Relaxed surfaces of WTa2Si6 (I4/mmm)

Miller indices refer to the conventional cell with roughly a = 3.2 Å, c = 24.1 Å. A slab's termination, or an adsorbate's site, needn't be the most stable one. Unless it was free, the lattice is the bulk crystal's, which may come from another functional.

A (103) slab (24 Si, 8 Ta and 4 W atoms), relaxed in r2SCAN+rVV10:
36
Lattice="3.2395 0 0 -1.6197 12.9846 0 0 0 25.942" pbc="T T F"
Si 0 3.722 7.601
Si 1.619 8.159 7.634
Si 0 12.228 7.619
Ta 1.62 1.815 8.438
Ta -0.001 6.234 8.457
W 1.62 10.51 8.605
Si 0 0.019 9.415
Si 1.62 4.385 9.382
Si 0 8.738 9.469
Si 0 2.544 10.44
Si 1.62 6.926 10.465
Si 0 11.169 10.478
Ta 0 5.041 11.449
Ta 1.62 0.676 11.463
W 1.619 9.348 11.498
Si 1.62 3.164 12.463
Si 0 7.526 12.476
Si 1.62 11.796 12.471
Si 0 1.334 13.479
Si 1.62 5.687 13.471
Si 0 9.957 13.466
W 1.62 8.135 14.445
Ta 0 3.822 14.479
Ta 0 12.442 14.493
Si 1.619 1.955 15.502
Si 0 6.314 15.464
Si 1.62 10.557 15.477
Si 1.619 4.479 16.527
Si 0 8.745 16.473
Si 0 0.113 16.56
W 1.62 6.973 17.338
Ta 0 2.684 17.504
Ta 0.001 11.249 17.485
Si 1.62 0.777 18.341
Si 0 5.255 18.323
Si 1.62 9.324 18.308

A (110) slab (30 Si, 10 Ta and 5 W atoms), relaxed in r2SCAN+rVV10:
45
Lattice="4.5813 0 0 -2.2907 12.0411 0 0 0 24.0627" pbc="T T F"
Si 0 2.624 7.405
Si -0.003 5.329 7.438
Si 2.293 6.712 7.438
Si 2.29 9.417 7.405
Si 2.29 1.241 7.491
Ta 2.291 3.961 7.466
Ta 0 8.08 7.466
Si 0 10.8 7.491
W 0 0 7.642
Si 2.291 2.642 9.712
Ta 0 3.985 9.721
Si 2.291 5.34 9.71
Si 0 6.701 9.71
Ta 2.291 8.056 9.721
Si 0 9.399 9.712
W 2.291 0 9.799
Si 0 1.306 9.758
Si 2.29 10.736 9.758
W 0 0 12.031
Si 2.291 1.323 12.031
Si 0 2.645 12.031
Ta 2.292 3.993 12.031
Si 0.001 5.361 12.031
Si 2.29 6.68 12.031
Ta -0.001 8.048 12.031
Si 2.29 9.396 12.031
Si -0.001 10.719 12.031
W 2.291 0 14.264
Si 0 1.306 14.304
Ta 0 3.985 14.342
Ta 2.291 8.056 14.342
Si 2.29 10.736 14.304
Si 2.291 2.642 14.351
Si 2.291 5.34 14.353
Si 0 6.701 14.353
Si 0 9.399 14.351
W 0 0 16.42
Si 2.29 1.241 16.571
Ta 2.291 3.961 16.597
Si -0.003 5.329 16.625
Si 2.293 6.712 16.625
Ta 0 8.08 16.597
Si 0 10.8 16.571
Si 0 2.624 16.657
Si 2.29 9.417 16.657

A (105) slab (24 Si, 8 Ta and 4 W atoms), relaxed in r2SCAN+rVV10:
36
Lattice="3.2395 0 0 -1.6197 14.5113 0 0 0 25.8979" pbc="T T F"
Si 1.62 3.298 7.578
Ta 0 1.262 8.096
Si 0 7.295 8.418
Si 0 13.759 8.637
W 1.62 5.398 9.029
Si 1.62 11.704 9.299
Si 0 3.475 9.51
Ta 0 9.657 9.76
Si 1.62 1.496 10.147
Si 1.62 7.673 10.336
Ta 1.62 13.956 10.689
Si 0 5.652 11.002
Si 0 11.913 11.275
W 1.62 3.65 11.635
Si 1.62 9.922 11.877
Si 0 1.67 12.226
Ta 0 7.89 12.487
Si 0 14.18 12.815
Si 1.62 5.851 13.083
Ta 1.62 12.141 13.411
Si 0 3.849 13.672
Si 0 10.109 14.021
W 1.62 1.869 14.263
Si 1.62 8.118 14.623
Si 1.62 14.379 14.896
Ta 0 6.075 15.208
Si 0 12.358 15.562
Si 1.62 4.023 15.751
Ta 1.62 10.373 16.138
Si 0 2.044 16.387
Si 0 8.327 16.599
W 1.62 0.122 16.868
Si 1.62 6.271 17.261
Si 1.62 12.735 17.48
Ta 0 4.258 17.802
Si 1.62 2.221 18.32

A (001) slab (6 Si, 2 Ta and 1 W atoms), relaxed in r2SCAN+rVV10:
9
Lattice="3.2395 0 0 0 3.2395 0 0 0 25.6192" pbc="T T F"
Si 0 0 7.654
Ta 1.62 1.62 8.842
Si 0 0 10.197
Si 1.62 1.62 11.506
W 0 0 12.81
Si 1.62 1.62 14.113
Si 0 0 15.422
Ta 1.62 1.62 16.778
Si 0 0 17.965

A (107) slab (30 Si, 10 Ta and 5 W atoms), relaxed in r2SCAN+rVV10 with the first 16 atoms held:
45
Lattice="3.2395 0 0 -1.6197 16.5392 0 0 0 26.4225" pbc="T T F"
Si 0 0.831 11.324
W 0 15.312 11.61
Si 1.62 13.254 11.897
Si 0 11.178 12.167
Ta 1.62 9.081 12.417
Si 0 6.968 12.653
Si 1.62 4.896 12.926
Ta 0 2.783 13.162
Si 1.62 0.686 13.412
Si 1.62 15.149 13.682
W 0 13.091 13.969
Si 1.62 11.033 14.256
Si 0 8.957 14.525
Ta 1.62 6.86 14.776
Si 0 4.748 15.011
Si 1.62 2.675 15.284
Si 0 15.627 7.561
Ta 1.62 13.556 7.746
Si 0 11.493 7.967
Si 1.62 9.347 8.269
Ta 0 7.294 8.462
Si 1.62 5.26 8.706
Si 0 2.925 9.051
W 1.62 0.951 9.319
Si 1.62 15.499 9.493
Si 0 13.436 9.805
Ta 1.62 11.323 10.024
Si 0 9.201 10.271
Si 1.62 7.139 10.543
Ta 0 5 10.754
Si 1.62 2.91 11.053
Ta 0 0.56 15.549
Si 0 14.992 15.775
Si 1.62 12.939 16.05
W 0 10.896 16.332
Si 1.62 8.803 16.596
Si 0 6.722 16.933
Ta 1.62 4.652 17.156
Si 0 2.554 17.278
Si 1.62 0.409 17.605
Ta 1.62 14.861 17.837
Si 0 12.801 18.056
Si 1.62 10.698 18.392
W 0 8.68 18.545
Si 1.62 6.748 18.883

A (109) slab (30 Si, 10 Ta and 5 W atoms), relaxed in r2SCAN+rVV10:
45
Lattice="3.2395 0 0 -1.6197 18.9076 0 0 0 23.2254" pbc="T T F"
Si 0.001 1.799 7.484
Ta 1.62 3.844 7.468
Si 0.001 5.914 7.507
Si 1.62 8.104 7.487
Ta 0.001 10.196 7.546
Si 1.622 12.262 7.6
Si -0.003 14.372 7.564
Si -0.001 18.338 7.558
W 1.618 16.393 7.673
Ta 1.62 1.283 9.481
Si 0 3.44 9.51
Si 1.621 5.52 9.48
Ta 0.001 7.657 9.493
Si 1.62 9.777 9.563
Si 0 11.845 9.572
W 1.619 13.895 9.584
Si -0.001 16 9.595
Si 1.619 18.062 9.559
Si -0.001 0.923 11.616
Si 1.62 2.999 11.609
Ta 0 5.14 11.573
Si 1.62 7.258 11.573
Si 0 9.34 11.611
W 1.62 11.415 11.613
Si 0 13.489 11.614
Si 1.619 15.571 11.653
Ta 0 17.69 11.653
Si 0.001 6.83 13.631
W 1.621 8.934 13.641
Si 1.62 0.482 13.716
Ta 0 2.638 13.744
Si 1.62 4.767 13.667
Si 0 10.984 13.653
Si 1.62 13.052 13.662
Ta -0.001 15.172 13.732
Si 1.619 17.309 13.746
W 1.621 6.436 15.553
Si 1.617 10.567 15.625
Si 1.619 2.122 15.742
Si 0.001 4.492 15.667
Si 0.003 8.458 15.661
Ta -0.001 12.634 15.679
Si 1.619 14.725 15.738
Si -0.001 16.915 15.718
Ta 0 0.077 15.757

A (112) slab (30 Si, 10 Ta and 5 W atoms), relaxed in r2SCAN+rVV10 with the first 17 atoms held:
45
Lattice="4.5813 0 0 0 12.2571 0 0 0 25.8983" pbc="T T F"
Ta 0 2.629 10.936
Si 2.291 3.981 11.193
Si 0 5.28 11.44
Ta 2.291 6.631 11.697
Si 0 7.963 11.951
Si 2.291 9.266 12.199
W 0 10.545 12.442
Si 2.291 11.824 12.685
Si 0 0.87 12.933
Ta 2.291 2.201 13.186
Si 0 3.553 13.443
Si 2.291 4.851 13.69
Ta 0 6.203 13.948
Si 2.291 7.535 14.201
Si 0 8.838 14.449
W 2.291 10.117 14.692
Si 0 11.396 14.935
Si 0 8.847 7.672
Si 2.291 10.236 7.785
W 0 11.345 8.127
Si 2.291 0.361 8.246
Si 0 1.764 8.418
Ta 2.291 3.019 8.712
Si 0 4.396 8.959
Si 2.291 5.683 9.199
Ta 0 7.059 9.49
Si 2.291 8.365 9.482
Si 0 9.681 10.01
W 2.291 10.971 10.264
Si 0 12.255 10.456
Si 2.291 1.31 10.678
Si 2.291 0.443 15.232
Ta 0 1.748 15.412
Si 2.291 3.079 15.716
Si 0 4.353 15.873
Ta 2.291 5.711 16.3
Si 0 7.189 16.585
Si 2.291 8.489 16.694
W 0 9.733 16.766
Si 2.291 10.929 17.181
Si 0 0.021 17.499
Ta 2.291 1.335 17.717
Si 0 2.679 17.805
Si 2.291 3.951 18.236
Ta 0 5.236 18.207

A (102) slab (42 Si, 14 Ta and 7 W atoms), relaxed in r2SCAN+rVV10 with the first 25 atoms held:
63
Lattice="3.2395 0 0 0 24.9386 0 0 0 26.7034" pbc="T T F"
Ta 0 6.939 11.279
Si 1.62 13.745 11.433
Si 0 20.717 11.631
Ta 1.62 2.584 11.785
Si 0 9.529 11.976
Si 1.62 16.382 12.142
W 0 23.255 12.314
Si 1.62 5.19 12.486
Si 0 12.043 12.652
Ta 1.62 18.988 12.843
Si 0 0.855 12.997
Si 1.62 7.827 13.195
Ta 0 14.633 13.349
Si 1.62 21.577 13.54
Si 0 3.492 13.707
W 1.62 10.365 13.878
Si 0 17.238 14.05
Si 1.62 24.092 14.216
Ta 0 6.098 14.407
Si 1.62 12.903 14.561
Si 0 19.876 14.76
Ta 1.62 1.743 14.913
Si 0 8.687 15.104
Si 1.62 15.541 15.271
W 0 22.414 15.442
Si 0 5.271 7.562
Si 1.62 0.739 8.137
Ta 0 7.79 8.234
Ta 1.62 3.42 8.64
Si 0 21.608 8.633
Si 0 10.4 8.918
Si 1.62 17.211 9.164
Si 1.62 6.041 9.315
W 0 24.071 9.303
Si 0 12.814 9.62
Ta 1.62 19.799 9.703
Si 0 1.723 9.813
Si 1.62 8.73 10.046
Ta 0 15.42 10.216
Si 1.62 22.409 10.387
Si 0 4.326 10.559
W 1.62 11.187 10.843
Si 0 18.085 10.865
Si 1.62 0.008 11.088
Si 1.62 4.352 15.63
Si 0 11.217 15.793
Ta 1.62 18.15 16.004
Si 0 0.002 16.136
Si 1.62 6.989 16.364
Ta 0 13.808 16.468
Si 1.62 20.746 16.686
Si 0 2.655 16.898
W 1.62 9.567 16.885
Si 0 16.341 17.053
Si 1.62 23.274 17.369
Ta 0 5.314 17.538
Si 1.62 12.019 17.558
Si 0 19.216 17.845
Ta 1.62 0.938 18.051
Si 0 7.967 18.053
W 0 21.651 18.41
Si 1.62 3.523 18.593
Si 0 24.051 19.116
